Relaxed crystal structures

Co2PtS3 (I4/mmm), relaxed in r2SCAN+rVV10:
{"group": "I4/mmm", "cell": {"a": 3.56, "c": 14.51}, "sites": [["Co", "4d", 0, 0.5, 0.25], ["Pt", "2a", 0, 0, 0], ["S", "2b", 0, 0, 0.5], ["S", "4e", 0, 0, 0.1608]]}

Co2PtS3 (P42/mmc), relaxed in r2SCAN+rVV10:
{"group": "P4_2/mmc", "cell": {"a": 3.607, "c": 16.424}, "sites": [["Pt", "2c", 0, 0.5, 0], ["Co", "4i", 0, 0.5, 0.331], ["S", "4g", 0, 0, 0.0905], ["S", "2f", 0.5, 0.5, 0.25]]}

Co2PtS3 (P-3m1), relaxed in r2SCAN+rVV10:
{"group": "P-3m1", "cell": {"a": 7.023, "c": 17.147}, "sites": [["Pt", "3e", 0.5, 0, 0], ["Pt", "2d", "1/3", "2/3", 0.1721], ["Pt", "1b", 0, 0, 0.5], ["Pt", "2d", "1/3", "2/3", 0.5324], ["Co", "2d", "2/3", "1/3", 0.1996], ["Co", "2c", 0, 0, 0.1112], ["Co", "6i", 0.5017, 0.4983, 0.3703], ["Co", "6i", 0.8364, 0.1636, 0.285], ["S", "2d", "2/3", "1/3", 0.0732], ["S", "6i", 0.1742, 0.8258, 0.0801], ["S", "2c", 0, 0, 0.2381], ["S", "6i", 0.4995, 0.5005, 0.2452], ["S", "2d", "1/3", "2/3", 0.4007], ["S", "6i", 0.8433, 0.1567, 0.4106]]}

Co2PtS3 (P-4m2), relaxed in r2SCAN+rVV10:
{"group": "P-4m2", "cell": {"a": 3.582, "c": 16.596}, "sites": [["Co", "2g", 0, 0.5, 0.0803], ["Co", "2g", 0, 0.5, 0.7586], ["Pt", "2g", 0, 0.5, 0.4107], ["S", "1a", 0, 0, 0], ["S", "1d", 0, 0, 0.5], ["S", "2e", 0, 0, 0.32], ["S", "2f", 0.5, 0.5, 0.1609]]}
